Relaxed structures: P4/mbm RbAlF4(100) on I-42d CuGaS2(101)

3 cells of RbAlF4(100) on 3 of CuGaS2(101), with [001] along [11-1]; the film is strained by +3.3% and −4.8% in the plane and +1.1% along its normal. The learned potential PET-MAD placed the film on the substrate, for up to three pairs of terminations. DFT then relaxed up to 6 Å on each side of the interface, with the rest of the substrate held and the rest of the film rigid, and the same atoms of each slab alone.

The interface (24 Al, 30 Cu, 96 F, 30 Ga, 24 Rb and 60 S atoms), relaxed in r2SCAN+rVV10:
264
Lattice="-2.6528 5.8653 0 -13.2638 -5.8653 0 0 0 57.6" pbc="T T F"
S -12.258 1.563 6.691
S -6.952 1.563 6.691
S -1.647 1.563 6.691
Cu -13.337 -5.598 7.245
Cu -10.684 0.267 7.245
Cu -5.378 0.267 7.245
Cu -13.569 -3.011 7.897
Cu -8.263 -3.011 7.897
Cu -5.611 2.854 7.897
S -14.495 -0.915 8.197
S -9.19 -0.915 8.197
S -3.884 -0.915 8.197
Ga -13.179 0.956 8.648
Ga -7.873 0.956 8.648
Ga -2.568 0.956 8.648
S -11.903 -3.18 9.353
S -9.251 2.685 9.353
S -3.945 2.685 9.353
Ga -10.619 -1.379 9.943
Ga -5.313 -1.379 9.943
Ga -2.66 4.486 9.943
S -11.946 0.38 10.527
S -6.64 0.38 10.527
S -1.335 0.38 10.527
Cu -13.263 -3.727 11.104
Cu -10.61 2.138 11.104
Cu -5.305 2.138 11.104
S -14.588 -1.967 11.704
S -9.282 -1.967 11.704
S -6.629 3.899 11.704
Cu -13.264 -0.2 12.295
Cu -7.958 -0.2 12.295
Cu -2.653 -0.2 12.295
S -11.937 -4.301 12.885
S -9.285 1.565 12.885
S -3.979 1.565 12.885
Ga -10.611 -2.533 13.478
Ga -7.958 3.332 13.478
Ga -2.653 3.332 13.478
S -11.94 -0.767 14.07
S -6.634 -0.767 14.07
S -3.982 5.098 14.07
Ga -13.264 -4.866 14.661
Ga -10.611 0.999 14.661
Ga -5.306 0.999 14.661
S -9.285 -3.099 15.255
S -6.632 2.767 15.255
S -1.326 2.767 15.255
Cu -13.264 -1.333 15.844
Cu -7.958 -1.333 15.844
Cu -5.306 4.532 15.844
S -14.588 0.433 16.436
S -9.282 0.433 16.436
S -3.977 0.433 16.436
Cu -10.611 -3.666 17.027
Cu -7.958 2.199 17.027
Cu -2.653 2.199 17.027
S -11.937 -1.901 17.616
S -6.632 -1.901 17.616
S -3.979 3.964 17.616
Ga -10.611 -0.134 18.21
Ga -5.306 -0.134 18.21
Ga -2.653 5.732 18.21
S -11.94 1.633 18.802
S -6.634 1.633 18.802
S -1.329 1.633 18.802
Ga -13.264 -2.466 19.393
Ga -7.958 -2.466 19.393
Ga -5.306 3.399 19.393
S -14.59 -0.699 19.987
S -9.285 -0.699 19.987
S -3.979 -0.699 19.987
Cu -13.264 1.066 20.576
Cu -7.958 1.066 20.576
Cu -2.653 1.066 20.576
S -11.935 -3.033 21.168
S -9.282 2.832 21.168
S -3.977 2.832 21.168
Cu -10.611 -1.267 21.759
Cu -5.306 -1.267 21.759
Cu -2.653 4.599 21.759
S -11.937 0.499 22.348
S -6.632 0.499 22.348
S -1.326 0.499 22.348
Ga -13.264 -3.599 22.942
Ga -10.611 2.266 22.942
Ga -5.306 2.266 22.942
S -14.593 -1.833 23.534
S -9.287 -1.833 23.534
S -6.634 4.032 23.534
Ga -13.249 -0.071 24.122
Ga -7.957 -0.066 24.124
Ga -2.653 -0.071 24.123
S -11.928 -4.176 24.7
S -9.262 1.712 24.716
S -3.99 1.692 24.733
Cu -10.611 -2.413 25.295
Cu -7.948 3.486 25.343
Cu -2.634 3.449 25.362
S -11.89 -0.618 25.86
S -6.647 -0.61 25.919
S -4.017 5.198 25.914
Cu -13.181 -4.868 26.467
Cu -10.546 1.118 26.512
Cu -5.329 1.16 26.54
S -14.412 -2.999 26.994
S -9.234 -2.977 27.016
S -6.659 2.925 27.165
Ga -13.163 -1.14 27.69
Ga -8.042 -1.123 27.671
Ga -2.692 -1.128 27.745
Ga -2.949 2.538 28.207
S -14.603 0.483 28.29
S -4.019 0.602 28.345
S -9.35 0.597 28.394
Ga -10.737 -3.54 28.613
Ga -8.213 2.492 28.765
S -11.767 -1.722 29.331
S -3.975 4.068 29.399
S -6.801 -1.685 29.461
F -9.754 -4.151 30.24
F -7.694 2.264 30.852
F -4.089 -1.315 31.006
F -15.063 -0.304 31.228
F -1.485 0.804 31.441
Rb -8.976 -0.256 31.649
Rb -4.322 1.343 31.6
Rb -13.388 -2.499 31.878
Al -5.281 -2.127 31.911
Al -9.821 -4.267 32.018
F -11.765 0.027 31.967
Al -3.285 5.276 32.028
F -10.308 -2.6 32.056
F -6.179 -0.691 32.302
F -2.862 3.585 32.259
F -9.21 2.768 32.796
F -4.835 4.815 32.92
F -11.209 -4.734 32.96
F -11.448 1.915 33.449
F -6.926 3.481 33.374
F -0.138 0.132 33.601
F -8.143 -1.726 34.412
Rb -11.055 -1.32 34.443
F -13.918 -1.019 34.391
F -3.912 0.024 34.367
Al -5.668 4.369 34.449
Al -11.94 -5.26 34.542
F -9.39 0.901 34.481
Rb -2.145 2.257 34.503
Al -10.092 2.529 34.455
Rb -6.632 0.648 34.561
F -4.859 2.803 34.563
F -12.622 -3.619 34.66
F -1.722 -0.752 35.494
F -13.147 1.133 35.477
F -8.728 3.128 35.456
F -10.963 2.156 36.033
F -6.528 4.029 36.034
F -15.366 0.177 36.109
F -10.411 -2.713 37.054
Rb -13.223 -2.385 37.056
F -5.99 -0.758 37.054
Rb -8.802 -0.43 37.056
F -11.611 -0.102 37.057
F -1.569 1.197 37.054
Al -12.337 1.525 37.056
Rb -4.38 1.525 37.056
F -7.19 1.853 37.057
Al -7.915 3.48 37.056
F -2.768 3.808 37.057
Al -3.494 5.435 37.056
F -13.71 0.919 38.057
F -9.289 2.874 38.057
F -4.868 4.83 38.057
F -11.498 1.896 38.622
F -7.077 3.851 38.622
F -2.656 5.806 38.622
F -12.622 -3.691 39.623
F -8.201 -1.736 39.623
Rb -11.011 -1.407 39.623
F -13.822 -1.079 39.622
F -3.78 0.219 39.623
Al -14.547 0.548 39.622
Rb -6.59 0.548 39.623
F -9.401 0.876 39.622
Al -10.126 2.503 39.622
Rb -2.169 2.503 39.623
F -4.979 2.831 39.622
Al -5.705 4.458 39.622
F -13.173 1.156 40.622
F -8.752 3.111 40.622
F -4.331 5.066 40.622
F -15.383 0.177 41.19
F -10.962 2.133 41.19
F -6.541 4.088 41.19
F -10.411 -2.713 42.187
Rb -13.223 -2.385 42.188
F -5.99 -0.758 42.187
Rb -8.802 -0.43 42.188
F -11.611 -0.102 42.189
F -1.569 1.197 42.187
Al -12.337 1.525 42.188
Rb -4.38 1.525 42.188
F -7.19 1.853 42.189
Al -7.915 3.48 42.188
F -2.768 3.808 42.189
Al -3.494 5.435 42.188
F -13.71 0.919 43.189
F -9.289 2.874 43.189
F -4.868 4.83 43.189
F -11.498 1.896 43.754
F -7.077 3.851 43.754
F -2.656 5.806 43.754
F -12.622 -3.691 44.755
F -8.201 -1.736 44.755
Rb -11.011 -1.407 44.755
F -13.822 -1.079 44.754
F -3.78 0.219 44.755
Al -14.547 0.548 44.755
Rb -6.59 0.548 44.755
F -9.401 0.876 44.754
Al -10.126 2.503 44.755
Rb -2.169 2.503 44.755
F -4.979 2.831 44.754
Al -5.705 4.458 44.755
F -13.177 1.171 45.764
F -8.756 3.126 45.764
F -4.335 5.081 45.764
F -15.39 0.2 46.335
F -10.969 2.155 46.335
F -6.547 4.111 46.335
F -11.58 -0.179 47.203
F -7.159 1.776 47.203
F -2.738 3.731 47.203
Al -12.29 1.445 47.334
Al -7.869 3.4 47.334
Al -3.447 5.355 47.334
Rb -13.256 -2.467 47.404
Rb -8.834 -0.512 47.404
Rb -4.413 1.443 47.404
F -10.428 -2.846 47.504
F -6.007 -0.891 47.504
F -1.586 1.065 47.504
F -13.608 0.683 48.347
F -9.187 2.638 48.347
F -4.765 4.594 48.347
F -15.786 -0.271 48.877
F -11.365 1.684 48.877
F -6.944 3.639 48.877
F -12.959 -3.899 49.903
F -8.538 -1.944 49.903
F -4.117 0.011 49.903
Al -14.512 0.609 49.865
Al -10.091 2.564 49.865
Al -5.669 4.519 49.865
Rb -11.226 -1.539 50.41
Rb -6.805 0.416 50.41
Rb -2.384 2.371 50.41
F -14.107 -0.946 50.516
F -9.685 1.009 50.516
F -5.264 2.964 50.516
F -10.743 -4.396 50.864
F -6.322 -2.441 50.864
F -1.9 -0.486 50.864

The strained slab of P4/mbm RbAlF4(100) alone (24 Al, 96 F and 24 Rb atoms), relaxed in r2SCAN+rVV10:
144
Lattice="-2.6528 5.8653 0 -13.2638 -5.8653 0 0 0 33.6" pbc="T T F"
F -12.898 -5.39 6.844
F -4.289 -1.052 6.908
F -8.835 -2.78 6.982
F -12.02 0.598 7.067
F -7.668 2.395 7.13
Rb -13.709 -1.726 7.25
Rb -4.709 1.719 7.34
F -3.367 4.137 7.266
Rb -9.198 0.009 7.361
F -1.843 1.346 7.695
Al -0.906 -0.109 7.846
Al -9.874 -3.831 7.872
F -11.145 -2.655 7.873
Al -5.388 -1.957 7.877
F -6.489 -0.606 7.927
F -6.649 -2.888 8.846
F -2.283 -0.748 8.877
F -13.636 0.923 8.865
F -8.99 -3.679 9.402
F -7.098 3.897 9.372
F -2.641 5.787 9.365
F -9.591 0.946 10.258
Rb -2.199 2.483 10.319
F -4.971 2.958 10.264
F -12.651 -3.713 10.418
Al -7.518 -3.242 10.397
Rb -11.074 -1.408 10.403
Al -3.08 -1.306 10.396
F -13.851 -1.073 10.377
Al -14.538 0.567 10.4
Rb -6.749 0.786 10.366
F -8.169 -1.605 10.508
F -3.925 0.249 10.489
F -1.707 -0.729 11.406
F -13.169 1.162 11.407
F -8.739 3.078 11.398
F -15.383 0.173 11.968
F -10.981 2.18 11.97
F -6.534 4.062 11.958
F -10.418 -2.691 12.973
Rb -13.23 -2.363 12.974
F -5.997 -0.736 12.973
Rb -8.809 -0.408 12.974
F -11.618 -0.079 12.975
F -1.576 1.219 12.973
Al -12.344 1.548 12.975
Rb -4.388 1.547 12.974
F -7.197 1.876 12.975
Al -7.923 3.503 12.975
F -2.776 3.831 12.975
Al -3.501 5.458 12.975
F -13.717 0.942 13.975
F -9.296 2.897 13.975
F -4.875 4.852 13.975
F -11.505 1.918 14.54
F -7.084 3.873 14.54
F -2.663 5.828 14.54
F -12.629 -3.668 15.542
F -8.208 -1.713 15.542
Rb -11.018 -1.385 15.541
F -13.829 -1.057 15.541
F -3.787 0.242 15.542
Al -14.554 0.57 15.541
Rb -6.597 0.57 15.541
F -9.408 0.898 15.541
Al -10.133 2.525 15.541
Rb -2.176 2.525 15.541
F -4.987 2.853 15.541
Al -5.712 4.48 15.541
F -13.18 1.178 16.54
F -8.759 3.133 16.54
F -4.338 5.088 16.54
F -15.39 0.2 17.108
F -10.969 2.155 17.108
F -6.548 4.11 17.108
F -10.418 -2.691 18.105
Rb -13.23 -2.363 18.107
F -5.997 -0.736 18.105
Rb -8.809 -0.408 18.107
F -11.618 -0.079 18.108
F -1.576 1.219 18.105
Al -12.344 1.548 18.107
Rb -4.388 1.547 18.107
F -7.197 1.876 18.108
Al -7.923 3.503 18.107
F -2.776 3.831 18.108
Al -3.501 5.458 18.107
F -13.717 0.942 19.107
F -9.296 2.897 19.107
F -4.875 4.852 19.107
F -11.505 1.918 19.672
F -7.084 3.873 19.672
F -2.663 5.828 19.672
F -12.629 -3.668 20.674
F -8.208 -1.713 20.674
Rb -11.018 -1.385 20.673
F -13.829 -1.057 20.673
F -3.787 0.242 20.674
Al -14.554 0.57 20.673
Rb -6.597 0.57 20.673
F -9.408 0.898 20.673
Al -10.133 2.525 20.673
Rb -2.176 2.525 20.673
F -4.987 2.853 20.673
Al -5.712 4.48 20.673
F -13.185 1.193 21.683
F -8.763 3.148 21.683
F -4.342 5.103 21.683
F -15.397 0.223 22.254
F -10.976 2.178 22.254
F -6.554 4.133 22.254
F -11.587 -0.157 23.121
F -7.166 1.798 23.121
F -2.745 3.753 23.121
Rb -13.263 -2.445 23.323
Rb -8.842 -0.49 23.323
Al -12.297 1.467 23.252
Rb -4.42 1.465 23.323
Al -7.876 3.422 23.252
Al -3.454 5.377 23.252
F -10.435 -2.823 23.423
F -6.014 -0.868 23.423
F -1.593 1.087 23.423
F -13.615 0.706 24.265
F -9.194 2.661 24.265
F -4.773 4.616 24.265
F -15.793 -0.249 24.795
F -11.372 1.707 24.795
F -6.951 3.662 24.795
Al -11.866 -5.234 25.783
F -12.966 -3.877 25.822
Al -7.445 -3.279 25.783
F -8.545 -1.922 25.822
Al -3.024 -1.324 25.783
F -4.124 0.033 25.822
Rb -11.233 -1.517 26.329
Rb -6.812 0.438 26.329
Rb -2.391 2.394 26.329
F -14.114 -0.924 26.434
F -9.693 1.031 26.434
F -5.271 2.986 26.434
F -10.75 -4.374 26.783
F -6.329 -2.419 26.783
F -1.907 -0.464 26.783

The interface (24 Al, 30 Cu, 96 F, 30 Ga, 24 Rb and 60 S atoms), relaxed in r2SCAN+rVV10:
264
Lattice="-2.6528 5.8653 0 -13.2638 -5.8653 0 0 0 57.6" pbc="T T F"
S -14.59 -0.834 6.626
S -9.284 -0.834 6.626
S -3.979 -0.834 6.626
S -11.998 -3.13 7.613
S -9.345 2.735 7.613
S -4.04 2.735 7.613
Ga -13.644 0.771 7.752
Ga -8.339 0.771 7.752
Ga -3.034 0.771 7.752
Ga -10.619 -1.472 8.306
Ga -5.313 -1.472 8.306
Ga -2.661 4.394 8.306
S -11.863 0.371 9.035
S -6.557 0.371 9.035
S -1.252 0.371 9.035
Cu -13.165 -3.69 9.495
Cu -10.512 2.175 9.495
Cu -5.207 2.175 9.495
S -14.603 -1.992 10.136
S -9.297 -1.992 10.136
S -6.644 3.873 10.136
Cu -13.297 -0.219 10.717
Cu -7.991 -0.219 10.717
Cu -2.686 -0.22 10.717
S -11.937 -4.296 11.329
S -9.284 1.569 11.329
S -3.979 1.569 11.329
Ga -10.611 -2.533 11.918
Ga -7.958 3.332 11.918
Ga -2.653 3.332 11.918
S -11.94 -0.767 12.51
S -6.634 -0.767 12.51
S -3.982 5.098 12.51
Ga -13.264 -4.866 13.101
Ga -10.611 0.999 13.101
Ga -5.306 0.999 13.101
S -9.285 -3.099 13.695
S -6.632 2.767 13.695
S -1.326 2.767 13.695
Cu -13.264 -1.333 14.284
Cu -7.958 -1.333 14.284
Cu -5.306 4.532 14.284
S -14.588 0.433 14.876
S -9.282 0.433 14.876
S -3.977 0.433 14.876
Cu -10.611 -3.666 15.467
Cu -7.958 2.199 15.467
Cu -2.653 2.199 15.467
S -11.937 -1.901 16.056
S -6.632 -1.901 16.056
S -3.979 3.964 16.056
Ga -10.611 -0.134 16.65
Ga -5.306 -0.134 16.65
Ga -2.653 5.732 16.65
S -11.94 1.633 17.241
S -6.634 1.633 17.241
S -1.329 1.633 17.241
Ga -13.264 -2.466 17.833
Ga -7.958 -2.466 17.833
Ga -5.306 3.399 17.833
S -14.59 -0.699 18.427
S -9.285 -0.699 18.427
S -3.979 -0.699 18.427
Cu -13.264 1.066 19.016
Cu -7.958 1.066 19.016
Cu -2.653 1.066 19.016
S -11.935 -3.033 19.607
S -9.282 2.832 19.607
S -3.977 2.832 19.607
Cu -10.611 -1.267 20.199
Cu -5.306 -1.267 20.199
Cu -2.653 4.599 20.199
S -11.937 0.499 20.788
S -6.632 0.499 20.788
S -1.326 0.499 20.788
Ga -13.264 -3.599 21.382
Ga -10.611 2.266 21.382
Ga -5.306 2.266 21.382
S -14.593 -1.833 21.973
S -9.287 -1.833 21.973
S -6.634 4.032 21.973
Ga -13.264 -0.067 22.565
Ga -7.958 -0.067 22.565
Ga -2.653 -0.067 22.565
S -11.937 -4.165 23.159
S -9.285 1.701 23.159
S -3.979 1.701 23.159
Cu -10.611 -2.4 23.748
Cu -7.958 3.466 23.748
Cu -2.653 3.466 23.748
S -11.927 -0.624 24.33
S -6.62 -0.626 24.335
S -3.985 5.229 24.339
Cu -13.277 -4.733 24.921
Cu -10.586 1.125 24.945
Cu -5.297 1.137 24.941
S -9.266 -2.97 25.494
S -6.632 2.895 25.526
S -1.323 2.907 25.51
Ga -13.25 -1.205 26.104
Ga -7.967 -1.191 26.095
Ga -5.313 4.658 26.113
S -14.583 0.573 26.67
S -9.261 0.583 26.723
S -3.942 0.606 26.702
Ga -10.57 -3.544 27.304
Ga -7.86 2.297 27.38
Ga -2.565 2.36 27.358
S -11.833 -1.687 27.833
S -6.516 -1.699 27.856
S -3.934 4.162 27.891
Cu -5.568 0.38 28.171
Cu -0.278 0.373 28.165
Cu -10.716 0.254 28.38
Cu -8.053 -2.859 28.747
Cu -13.257 -2.746 29.035
Cu -5.271 2.883 29.002
S -9.6 -4.206 29.2
S -1.611 1.748 29.287
S -6.983 1.627 29.353
F -9.789 -0.21 30.38
F -4.394 2.66 31.018
F -12.865 -2.075 31.098
F -15.096 -0.939 31.451
Rb -6.526 -2.031 31.638
Rb -1.99 -0.461 31.65
F -4.943 0.282 31.658
Rb -10.985 -4.147 31.987
Al -14.276 -2.306 32.107
Al -10.033 -0.204 32.083
F -10.583 1.458 32.066
Al -5.518 1.864 32.087
F -9.336 -1.81 32.193
F -6.472 3.325 32.181
F -13.847 -3.984 32.298
F -6.909 1.036 32.925
F -11.487 -0.695 32.961
F -2.545 3.162 33.009
F -13.668 -1.608 33.616
F -9.122 0.185 33.578
F -4.675 1.997 33.631
Rb -8.606 -3.103 34.533
F -11.553 -2.735 34.507
Rb -4.283 -1.045 34.506
F -8.436 2.439 34.493
F -4.153 4.321 34.538
Rb -13.078 -5.202 34.613
Al -12.215 -1.102 34.595
F -7.045 -0.81 34.621
F -12.916 0.529 34.641
Al -7.75 0.815 34.562
F -2.55 1.164 34.639
Al -3.33 2.749 34.594
F -10.805 -0.535 35.554
F -6.38 1.437 35.557
F -1.984 3.442 35.57
F -8.617 0.489 36.138
F -13.021 -1.489 36.166
F -4.164 2.401 36.17
Rb -10.869 -4.059 37.142
F -13.678 -3.73 37.143
Al -14.404 -2.103 37.142
Rb -6.448 -2.103 37.142
F -9.257 -1.775 37.143
F -15.131 -0.476 37.14
Al -9.983 -0.148 37.142
Rb -2.026 -0.148 37.142
F -4.836 0.18 37.143
F -10.71 1.479 37.14
Al -5.561 1.807 37.142
F -6.289 3.434 37.14
F -11.356 -0.754 38.143
F -6.935 1.201 38.143
F -2.514 3.156 38.143
F -13.566 -1.733 38.708
F -9.144 0.222 38.708
F -4.723 2.177 38.708
Rb -13.079 -5.036 39.709
Rb -8.657 -3.08 39.709
F -11.468 -2.753 39.708
Al -12.193 -1.125 39.708
Rb -4.236 -1.125 39.709
F -7.047 -0.797 39.708
F -12.921 0.501 39.709
Al -7.772 0.83 39.708
F -2.625 1.158 39.708
F -8.5 2.456 39.709
Al -3.351 2.785 39.708
F -4.079 4.412 39.709
F -10.819 -0.517 40.708
F -6.398 1.438 40.708
F -1.977 3.393 40.708
F -13.029 -1.496 41.276
F -8.608 0.459 41.276
F -4.187 2.414 41.276
Rb -10.869 -4.059 42.274
F -13.678 -3.73 42.275
Al -14.404 -2.103 42.274
Rb -6.448 -2.103 42.274
F -9.257 -1.775 42.275
F -15.131 -0.476 42.272
Al -9.983 -0.148 42.274
Rb -2.026 -0.148 42.274
F -4.836 0.18 42.275
F -10.71 1.479 42.272
Al -5.561 1.807 42.274
F -6.289 3.434 42.272
F -11.356 -0.754 43.275
F -6.935 1.201 43.275
F -2.514 3.156 43.275
F -13.566 -1.733 43.84
F -9.144 0.222 43.84
F -4.723 2.177 43.84
Rb -13.079 -5.036 44.841
Rb -8.657 -3.08 44.841
F -11.468 -2.753 44.84
Al -12.193 -1.125 44.84
Rb -4.236 -1.125 44.841
F -7.047 -0.797 44.84
F -12.921 0.501 44.841
Al -7.772 0.83 44.84
F -2.625 1.158 44.84
F -8.5 2.456 44.841
Al -3.351 2.785 44.84
F -4.079 4.412 44.841
F -10.823 -0.503 45.851
F -6.402 1.453 45.851
F -1.981 3.408 45.851
F -13.036 -1.473 46.421
F -8.615 0.482 46.421
F -4.193 2.437 46.421
F -13.648 -3.808 47.289
F -9.226 -1.852 47.289
F -4.805 0.103 47.289
Al -14.357 -2.184 47.42
Al -9.936 -0.229 47.42
Al -5.514 1.726 47.42
Rb -10.902 -4.14 47.49
Rb -6.481 -2.185 47.49
Rb -2.059 -0.23 47.49
F -15.148 -0.609 47.59
F -10.727 1.347 47.59
F -6.306 3.302 47.59
F -11.254 -0.99 48.433
F -6.833 0.965 48.433
F -2.411 2.921 48.433
F -13.432 -1.944 48.963
F -9.011 0.011 48.963
F -4.59 1.966 48.963
Al -12.158 -1.064 49.951
F -13.258 0.293 49.989
Al -7.737 0.891 49.951
F -8.837 2.248 49.989
Al -3.316 2.846 49.951
F -4.415 4.203 49.989
Rb -13.294 -5.167 50.496
Rb -8.872 -3.212 50.496
Rb -4.451 -1.257 50.496
F -11.753 -2.619 50.602
F -7.331 -0.664 50.602
F -2.91 1.291 50.602
F -11.042 -0.204 50.95
F -6.62 1.751 50.95
F -2.199 3.706 50.95

The interface (24 Al, 30 Cu, 96 F, 30 Ga, 24 Rb and 60 S atoms), relaxed in r2SCAN+rVV10:
264
Lattice="-2.6528 5.8653 0 -13.2638 -5.8653 0 0 0 60.48" pbc="T T F"
S -12.258 1.563 7.809
S -6.952 1.563 7.809
S -1.647 1.563 7.809
Cu -13.337 -5.598 8.363
Cu -10.684 0.267 8.363
Cu -5.378 0.267 8.363
Cu -13.569 -3.011 9.015
Cu -8.263 -3.011 9.015
Cu -5.611 2.854 9.015
S -14.495 -0.915 9.315
S -9.19 -0.915 9.315
S -3.884 -0.915 9.315
Ga -13.179 0.956 9.766
Ga -7.873 0.956 9.766
Ga -2.568 0.956 9.766
S -11.903 -3.18 10.472
S -9.251 2.685 10.472
S -3.945 2.685 10.472
Ga -10.619 -1.379 11.061
Ga -5.313 -1.379 11.061
Ga -2.66 4.486 11.061
S -11.946 0.38 11.646
S -6.64 0.38 11.646
S -1.335 0.38 11.646
Cu -13.263 -3.727 12.223
Cu -10.61 2.138 12.223
Cu -5.305 2.138 12.223
S -14.588 -1.967 12.822
S -9.282 -1.967 12.822
S -6.629 3.899 12.822
Cu -13.264 -0.2 13.414
Cu -7.958 -0.2 13.414
Cu -2.653 -0.2 13.414
S -11.937 -4.301 14.003
S -9.285 1.565 14.003
S -3.979 1.565 14.003
Ga -10.611 -2.533 14.597
Ga -7.958 3.332 14.597
Ga -2.653 3.332 14.597
S -11.94 -0.767 15.188
S -6.634 -0.767 15.188
S -3.982 5.098 15.188
Ga -13.264 -4.866 15.78
Ga -10.611 0.999 15.78
Ga -5.306 0.999 15.78
S -9.285 -3.099 16.373
S -6.632 2.767 16.373
S -1.326 2.767 16.373
Cu -13.264 -1.333 16.962
Cu -7.958 -1.333 16.962
Cu -5.306 4.532 16.962
S -14.588 0.433 17.554
S -9.282 0.433 17.554
S -3.977 0.433 17.554
Cu -10.611 -3.666 18.145
Cu -7.958 2.199 18.145
Cu -2.653 2.199 18.145
S -11.937 -1.901 18.735
S -6.632 -1.901 18.735
S -3.979 3.964 18.735
Ga -10.611 -0.134 19.329
Ga -5.306 -0.134 19.329
Ga -2.653 5.732 19.329
S -11.94 1.633 19.92
S -6.634 1.633 19.92
S -1.329 1.633 19.92
Ga -13.264 -2.466 20.511
Ga -7.958 -2.466 20.511
Ga -5.306 3.399 20.511
S -14.59 -0.699 21.105
S -9.285 -0.699 21.105
S -3.979 -0.699 21.105
Cu -13.264 1.066 21.694
Cu -7.958 1.066 21.694
Cu -2.653 1.066 21.694
S -11.935 -3.033 22.286
S -9.282 2.832 22.286
S -3.977 2.832 22.286
Cu -10.611 -1.267 22.877
Cu -5.306 -1.267 22.877
Cu -2.653 4.599 22.877
S -11.937 0.499 23.467
S -6.632 0.499 23.467
S -1.326 0.499 23.467
Ga -13.264 -3.599 24.06
Ga -10.611 2.266 24.06
Ga -5.306 2.266 24.06
S -14.593 -1.833 24.652
S -9.287 -1.833 24.652
S -6.634 4.032 24.652
Ga -13.252 -0.079 25.239
Ga -7.937 -0.071 25.245
Ga -2.654 -0.063 25.245
S -11.951 -4.192 25.848
S -9.269 1.683 25.826
S -3.972 1.703 25.839
Cu -7.964 3.459 26.42
Cu -2.673 3.49 26.435
Cu -10.592 -2.446 26.474
S -11.933 -0.659 27.01
S -6.59 -0.607 26.996
S -4.013 5.25 27.04
Cu -13.258 -4.743 27.681
Cu -10.457 0.971 27.651
Cu -5.227 1.123 27.673
S -9.086 -3.04 28.078
S -6.585 2.896 28.143
S -1.338 2.913 28.207
Ga -13.266 -1.169 28.815
Ga -7.893 -1.171 28.797
Ga -2.755 -1.097 28.813
Ga -10.975 -3.411 29.154
S -14.622 0.507 29.482
S -9.265 0.47 29.521
S -4.015 0.644 29.57
Ga -8.035 2.323 29.778
Ga -2.878 2.574 29.822
S -11.86 -1.862 30.407
S -6.468 -1.734 30.41
S -4.189 4.171 30.584
F -7.107 1.921 31.547
F -2.016 2.621 31.692
F -11.732 0.494 31.895
F -14.911 -0.778 32.501
Rb -11.235 -4.082 32.754
F -9.717 -0.951 32.773
Rb -2.678 0.165 32.883
F -5.357 0.755 32.937
Al -14.875 -2.299 33.206
Al -6.393 2.093 33.174
F -6.808 3.757 33.249
Rb -7.142 -1.541 33.328
Al -10.795 0.261 33.298
F -13.803 -3.59 33.553
F -10.999 1.941 33.684
F -3.132 3.23 34.042
F -7.692 1.378 34.124
F -12.008 -0.661 34.203
F -5.417 2.374 34.737
F -14.311 -1.505 34.792
F -9.776 0.243 34.892
F -4.683 4.615 35.583
F -13.537 0.742 35.674
F -9.199 2.67 35.744
Al -4.026 2.984 35.722
Rb -13.636 -4.944 35.829
Rb -9.45 -2.661 35.789
Al -12.904 -0.91 35.782
Rb -4.817 -0.937 35.766
Al -8.478 1.065 35.811
F -3.281 1.387 35.767
F -12.222 -2.532 35.886
F -7.609 -0.487 35.881
F -11.522 -0.276 36.781
F -7.104 1.765 36.756
F -2.684 3.646 36.751
F -4.896 2.693 37.306
F -13.768 -1.169 37.354
F -9.289 0.723 37.387
Rb -11.574 -3.792 38.342
Rb -7.153 -1.837 38.342
F -9.962 -1.508 38.343
Al -10.688 0.119 38.342
Rb -2.732 0.119 38.342
F -5.541 0.447 38.343
F -11.415 1.746 38.34
Al -6.267 2.074 38.342
F -1.12 2.402 38.343
F -6.994 3.701 38.34
Al -1.846 4.029 38.342
F -2.573 5.656 38.34
F -12.062 -0.487 39.343
F -7.641 1.468 39.343
F -3.219 3.423 39.343
F -14.271 -1.466 39.908
F -9.85 0.489 39.908
F -5.429 2.444 39.908
Rb -9.363 -2.814 40.909
F -12.173 -2.486 40.908
Al -12.899 -0.858 40.908
Rb -4.941 -0.859 40.909
F -7.752 -0.531 40.908
F -13.627 0.768 40.909
Al -8.477 1.097 40.908
Rb -0.52 1.097 40.909
F -3.331 1.425 40.908
F -9.205 2.723 40.909
Al -4.056 3.052 40.908
F -4.784 4.678 40.909
F -11.525 -0.25 41.908
F -7.104 1.705 41.908
F -2.682 3.66 41.908
F -13.735 -1.229 42.476
F -9.313 0.726 42.476
F -4.892 2.681 42.476
Rb -11.574 -3.792 43.474
Rb -7.153 -1.837 43.474
F -9.962 -1.508 43.475
Al -10.688 0.119 43.474
Rb -2.732 0.119 43.474
F -5.541 0.447 43.475
F -11.415 1.746 43.473
Al -6.267 2.074 43.474
F -1.12 2.402 43.475
F -6.994 3.701 43.473
Al -1.846 4.029 43.474
F -2.573 5.656 43.473
F -12.062 -0.487 44.475
F -7.641 1.468 44.475
F -3.219 3.423 44.475
F -14.271 -1.466 45.04
F -9.85 0.489 45.04
F -5.429 2.444 45.04
Rb -9.363 -2.814 46.041
F -12.173 -2.486 46.041
Al -12.899 -0.858 46.041
Rb -4.941 -0.859 46.041
F -7.752 -0.531 46.041
F -13.627 0.768 46.042
Al -8.477 1.097 46.041
Rb -0.52 1.097 46.041
F -3.331 1.425 46.041
F -9.205 2.723 46.042
Al -4.056 3.052 46.041
F -4.784 4.678 46.042
F -11.519 -0.246 47.037
F -7.098 1.709 47.037
F -2.676 3.664 47.037
F -13.736 -1.224 47.615
F -9.315 0.732 47.615
F -4.894 2.687 47.615
F -14.354 -3.451 48.631
F -9.933 -1.496 48.631
Al -10.694 0.105 48.605
F -5.512 0.46 48.631
Al -6.273 2.06 48.605
Al -1.851 4.015 48.605
Rb -11.504 -3.789 48.736
Rb -7.083 -1.834 48.736
F -15.806 -0.218 48.662
Rb -2.662 0.121 48.736
F -11.385 1.737 48.662
F -6.964 3.692 48.662
F -12.083 -0.52 49.596
F -7.662 1.435 49.596
F -3.24 3.39 49.596
F -14.268 -1.482 50.198
F -9.846 0.473 50.198
F -5.425 2.428 50.198
Al -12.924 -0.929 51.195
Al -8.503 1.026 51.195
Al -4.082 2.981 51.195
F -11.755 -2.21 51.353
F -7.334 -0.255 51.353
F -13.107 0.783 51.432
F -2.913 1.7 51.353
F -8.686 2.738 51.432
F -4.265 4.693 51.432
Rb -13.433 -4.642 51.79
Rb -9.012 -2.687 51.79
Rb -4.591 -0.732 51.79
F -13.748 -1.364 52.641
F -9.327 0.591 52.641
F -4.906 2.546 52.641
